Relaxed structures from a DFT study of randomly placed Si vacancies in TiSi (Pnma); 12.0 per 100 lattice sites, or 24% of the Si sites

They can include metastable forms, forms that only their symmetry keeps from distorting, and reference structures, such as a clean host or a free molecule. Many lattices were held, and may come from another functional. Learned potentials proposed many of the starting structures, and made any amorphous part.

A periodic cell (73 Si and 96 Ti atoms), relaxed in PBEsol with the lattice free:
169
Lattice="-12.9661 -0.005 -0.0447 -0.0053 -13.7693 -0.0669 0.0516 0.0706 14.8088" pbc="T T T"
Ti -5.316 -9.537 0.381
Ti -11.82 -12.833 0.516
Ti -11.853 -6.058 0.535
Ti -5.399 -6.076 0.465
Ti -11.847 -2.549 0.54
Ti -5.451 -12.8 0.618
Ti -11.677 -9.471 0.551
Si -10.02 -4.365 0.644
Ti -5.322 -2.545 0.628
Si -3.545 -0.657 0.619
Si -3.561 -7.802 0.654
Si -3.566 -4.311 0.684
Si -10.001 -0.802 0.738
Si -0.271 -11.135 1.679
Ti -8.855 -9.448 1.679
Si -6.796 -7.918 1.672
Si -0.317 -7.792 1.686
Ti -8.684 -6.195 1.717
Si -0.343 -4.302 1.688
Si -0.336 -0.794 1.719
Ti -8.547 -12.813 1.766
Ti -2.143 -12.79 1.807
Si -6.774 -10.919 1.848
Ti -2.177 -9.523 1.848
Ti -2.169 -2.536 1.85
Si -6.808 -0.899 1.785
Ti -2.167 -6.066 1.879
Ti -8.65 -2.632 1.868
Ti -10.881 -7.748 2.889
Si -6.378 -5.795 2.856
Ti -10.828 -11.135 3.045
Ti -4.613 -7.753 2.986
Ti -10.895 -4.329 2.996
Si -12.691 -12.872 3.122
Si -6.25 -12.847 3.133
Ti -4.429 -11.06 3.083
Si -12.701 -6.035 3.109
Ti -4.314 -4.384 3.079
Si -6.315 -2.856 3.067
Si -12.746 -2.581 3.124
Ti -10.859 -0.88 3.118
Ti -4.471 -0.888 3.09
Si -12.667 -9.469 3.155
Si -9.387 -12.885 4.144
Ti -7.468 -7.721 4.149
Si -3.047 -12.887 4.179
Si -9.43 -9.279 4.23
Si -9.512 -6.109 4.215
Ti -7.603 -11.086 4.3
Ti -1.231 -11.137 4.276
Si -3.054 -9.253 4.28
Ti -1.076 -7.746 4.316
Ti -1.255 -4.361 4.277
Si -3.027 -2.581 4.266
Ti -7.606 -0.966 4.318
Si -3.128 -6.302 4.388
Si -9.508 -2.759 4.359
Ti -1.186 -0.827 4.353
Ti -7.659 -4.434 4.637
Ti -11.832 -12.891 5.513
Ti -5.361 -12.88 5.511
Ti -11.725 -9.358 5.506
Ti -5.628 -6.157 5.537
Ti -11.735 -5.974 5.482
Ti -11.886 -2.439 5.483
Si -9.962 -11.124 5.617
Ti -5.458 -2.638 5.561
Si -3.537 -11.091 5.653
Ti -5.246 -9.05 5.668
Si -3.659 -4.409 5.655
Si -9.936 -0.854 5.676
Si -3.593 -0.864 5.818
Ti -8.58 -6.44 6.563
Si -0.26 -4.234 6.6
Ti -8.424 -12.881 6.682
Ti -1.967 -12.88 6.692
Si -6.627 -11.09 6.672
Ti -8.427 -9.327 6.655
Si -0.222 -7.678 6.652
Ti -2.148 -9.289 6.758
Ti -2.076 -6.017 6.797
Ti -2.12 -2.619 6.791
Ti -8.367 -2.52 6.761
Ti -10.727 -4.182 7.537
Si -12.661 -13.049 7.895
Si -12.71 -9.537 7.923
Ti -10.815 -7.682 7.903
Si -12.701 -2.338 7.888
Si -6.086 -13.09 7.973
Ti -10.818 -11.203 7.962
Ti -4.348 -11.161 8.029
Ti -4.578 -7.343 8.027
Ti -4.445 -4.277 8.035
Si -6.138 -2.443 7.976
Si -6.125 -9.293 8.073
Si -12.586 -5.892 8.067
Ti -10.638 -0.947 8.056
Ti -7.244 -4.679 8.443
Ti -4.084 -1.107 8.386
Si -9.336 -9.408 9.03
Si -9.305 -12.897 9.062
Si -2.868 -12.928 9.124
Ti -7.583 -7.531 9.121
Si -9.453 -5.713 9.065
Ti -7.463 -11.157 9.224
Ti -1.033 -11.237 9.222
Ti -1.085 -7.663 9.161
Si -2.889 -5.858 9.168
Ti -1.105 -4.098 9.183
Si -9.281 -3.002 9.295
Ti -7.577 -0.922 9.268
Ti -1.038 -0.845 9.469
Ti -11.736 -12.953 10.327
Ti -11.729 -2.562 10.349
Si -3.389 -11.065 10.439
Ti -11.8 -9.435 10.364
Ti -5.257 -9.377 10.413
Si -3.387 -7.763 10.415
Si -9.936 -7.594 10.431
Ti -11.751 -5.865 10.428
Ti -5.228 -5.918 10.391
Si -3.483 -3.885 10.416
Ti -5.254 -12.811 10.45
Si -9.946 -11.156 10.496
Ti -5.904 -3.123 10.523
Si -9.88 -0.934 10.548
Si -0.249 -7.662 11.534
Ti -8.484 -5.789 11.528
Ti -2.153 -13.014 11.594
Si -0.202 -11.344 11.647
Ti -8.572 -9.364 11.631
Si -6.69 -7.695 11.579
Ti -2.077 -5.882 11.649
Si -0.253 -4.122 11.588
Si -6.653 -0.874 11.592
Ti -8.49 -12.866 11.663
Si -6.628 -10.996 11.707
Ti -1.998 -9.455 11.677
Ti -2.017 -2.281 11.724
Ti -8.509 -2.612 11.768
Ti -10.825 -11.142 12.841
Ti -10.858 -7.699 12.77
Si -6.156 -5.797 12.813
Ti -4.104 -11.391 12.923
Ti -4.315 -7.695 12.873
Ti -10.823 -4.186 12.876
Ti -4.223 -4.187 12.881
Si -12.66 -2.278 12.894
Ti -4.341 -0.81 12.906
Ti -10.727 -0.697 12.924
Si -6.136 -12.843 13.02
Si -12.642 -9.473 12.953
Si -12.651 -5.933 12.964
Si -6.188 -2.63 13.054
Si -9.419 -9.373 14.04
Ti -7.487 -7.667 14.04
Si -9.451 -6.111 14.032
Si -2.886 -5.967 14.034
Si -9.389 -12.676 14.118
Ti -1.027 -11.29 14.102
Si -2.897 -9.56 14.094
Ti -1.097 -7.731 14.107
Ti -1.079 -4.16 14.125
Si -9.41 -2.486 14.086
Si -2.879 -2.419 14.105
Ti -1.161 -0.538 14.125
Ti -7.507 -11.053 14.195
Ti -7.655 -4.296 14.159
Ti -7.579 -0.787 14.191

A periodic cell (73 Si and 96 Ti atoms), relaxed in PBEsol with the lattice free:
169
Lattice="-12.8277 0.0169 -0.0225 -0.0035 -10.4912 -9.8681 0.0314 -10.5201 9.8995" pbc="T T T"
Si -6.742 -11.411 -8.16
Si -0.224 -11.375 -8.092
Ti -2.084 -9.651 -8.072
Ti -8.518 -9.602 -8.055
Ti -4.33 -11.411 -6.812
Ti -10.735 -11.327 -6.776
Si -12.591 -9.466 -6.813
Ti -10.675 -7.857 -6.79
Ti -4.324 -7.858 -6.796
Si -6.205 -13.171 -6.713
Si -12.455 -13.138 -6.661
Si -6.134 -9.645 -6.693
Si -2.883 -13.16 -5.663
Si -2.917 -9.623 -5.664
Si -9.323 -6.084 -5.655
Si -2.947 -6.061 -5.678
Ti -7.716 -14.905 -5.574
Si -9.301 -9.615 -5.64
Ti -1.06 -14.934 -5.498
Ti -7.535 -11.409 -5.522
Ti -1.079 -11.364 -5.534
Ti -7.497 -7.838 -5.549
Ti -1.123 -7.838 -5.434
Ti -5.302 -13.15 -4.377
Ti -11.702 -9.654 -4.362
Ti -11.56 -13.259 -4.33
Si -9.878 -11.43 -4.282
Ti -5.305 -9.652 -4.287
Ti -11.808 -6.12 -4.332
Ti -5.265 -6.023 -4.31
Si -3.519 -14.915 -4.199
Si -3.489 -11.404 -4.208
Si -9.927 -7.837 -4.181
Si -3.469 -7.842 -4.188
Ti -8.608 -16.429 -3.17
Ti -2.055 -5.971 -3.156
Ti -2.04 -16.655 -3.129
Si -6.708 -14.741 -3.064
Ti -8.662 -13.212 -3.066
Ti -2.06 -13.176 -3.097
Si -0.189 -11.524 -3.108
Ti -2.048 -9.666 -3.123
Ti -8.455 -9.639 -3.102
Si -6.648 -7.822 -3.149
Ti -8.445 -6.026 -3.059
Si -6.56 -4.138 -3.064
Si -0.168 -14.913 -3.039
Si -6.674 -11.556 -3.019
Si -6.256 -16.72 -1.901
Si -12.586 -9.532 -1.905
Si -12.657 -6.102 -1.902
Ti -10.808 -4.393 -1.87
Ti -4.349 -18.389 -1.813
Ti -4.402 -14.876 -1.804
Ti -10.77 -11.381 -1.841
Ti -4.284 -11.376 -1.803
Ti -10.742 -7.811 -1.814
Ti -4.244 -7.842 -1.794
Ti -4.159 -4.232 -1.838
Si -12.571 -2.676 -1.791
Ti -10.678 -18.02 -1.722
Ti -10.83 -15.039 -1.742
Si -6.102 -9.636 -1.725
Si -6.038 -6.007 -1.727
Si -2.843 -16.621 -0.763
Ti -1.306 -7.875 -0.801
Si -2.852 -20.171 -0.738
Si -9.4 -20.075 -0.739
Si -9.417 -13.226 -0.656
Si -2.854 -13.135 -0.714
Si -9.329 -9.61 -0.732
Ti -7.554 -4.225 -0.669
Ti -7.644 -0.928 -0.658
Ti -7.57 -18.381 -0.613
Ti -0.994 -18.353 -0.606
Ti -7.711 -15.065 -0.601
Ti -0.976 -14.897 -0.604
Ti -7.563 -11.406 -0.563
Ti -1.062 -11.363 -0.637
Ti -7.543 -7.801 -0.603
Si -9.369 -5.967 -0.592
Ti -1.17 -4.385 -0.592
Ti -1.093 -0.924 -0.59
Ti -11.759 -9.577 0.543
Ti -11.798 -6.184 0.545
Ti -5.293 -2.688 0.544
Ti -5.248 -20.18 0.619
Ti -11.685 -20.064 0.628
Ti -5.316 -16.595 0.555
Ti -11.617 -16.53 0.636
Ti -11.732 -13.157 0.617
Ti -5.213 -13.06 0.589
Ti -5.27 -9.636 0.636
Si -3.418 -7.885 0.623
Si -3.411 -4.422 0.607
Ti -11.654 -2.657 0.609
Si -3.445 -1 0.61
Si -3.436 -18.384 0.713
Si -9.858 -18.276 0.71
Si -3.452 -14.889 0.732
Si -9.963 -11.374 0.715
Si -3.373 -11.269 0.657
Si -9.933 -7.847 0.739
Ti -5.269 -6.158 0.651
Si -9.906 -0.894 0.663
Si -6.749 -4.405 1.682
Si -6.658 -18.381 1.757
Ti -2.036 -16.646 1.847
Si -0.258 -14.9 1.815
Si -6.657 -14.742 1.789
Ti -8.528 -13.104 1.824
Si -0.263 -11.343 1.784
Ti -8.506 -9.65 1.833
Si -6.697 -7.966 1.848
Ti -2.023 -6.175 1.82
Si -0.188 -4.428 1.789
Ti -8.58 -2.7 1.8
Ti -2.024 -2.675 1.839
Ti -8.437 -16.585 1.854
Ti -2.083 -13.116 1.895
Si -6.62 -11.393 1.92
Ti -2.033 -9.552 1.869
Ti -8.524 -6.113 1.895
Si -12.537 -9.414 3.045
Ti -4.326 -4.402 3.043
Si -12.546 -16.762 3.073
Ti -10.751 -14.88 3.09
Ti -4.324 -14.75 3.094
Ti -4.348 -11.52 3.124
Ti -10.768 -11.329 3.133
Ti -4.359 -7.903 3.072
Si -12.543 -6.278 3.09
Si -6.086 -16.57 3.171
Si -12.562 -13.103 3.221
Ti -10.587 -7.81 3.168
Si -6.173 -6.12 3.167
Ti -10.663 -4.447 3.223
Si -9.297 -13.101 4.235
Si -2.969 -9.672 4.217
Si -9.251 -9.623 4.244
Si -2.926 -6.166 4.192
Ti -7.594 -7.772 4.335
Ti -7.486 -14.856 4.37
Ti -1.038 -14.94 4.365
Ti -7.437 -11.352 4.351
Ti -1.025 -11.295 4.382
Ti -1.114 -7.906 4.475
Ti -5.265 -13.086 5.331
Ti -11.682 -9.571 5.501
Ti -11.585 -6.05 5.481
Ti -5.389 -6.122 5.535
Si -3.389 -14.713 5.564
Ti -11.736 -13.099 5.6
Si -3.375 -11.497 5.613
Ti -5.309 -9.766 5.576
Si -9.961 -14.881 5.67
Si -9.897 -11.362 5.713
Si -3.59 -7.9 5.678
Si -9.823 -7.832 5.687
Si -6.637 -11.569 6.822
Ti -8.417 -9.634 6.782
Ti -2.042 -9.594 6.76
Ti -8.555 -13.162 6.86
Ti -1.95 -13.149 6.867
Si -0.166 -11.255 6.888
Si -0.11 -7.821 6.885
Ti -4.33 -11.491 8.046
Ti -10.703 -11.458 8.124
Si -6.15 -9.634 8.068
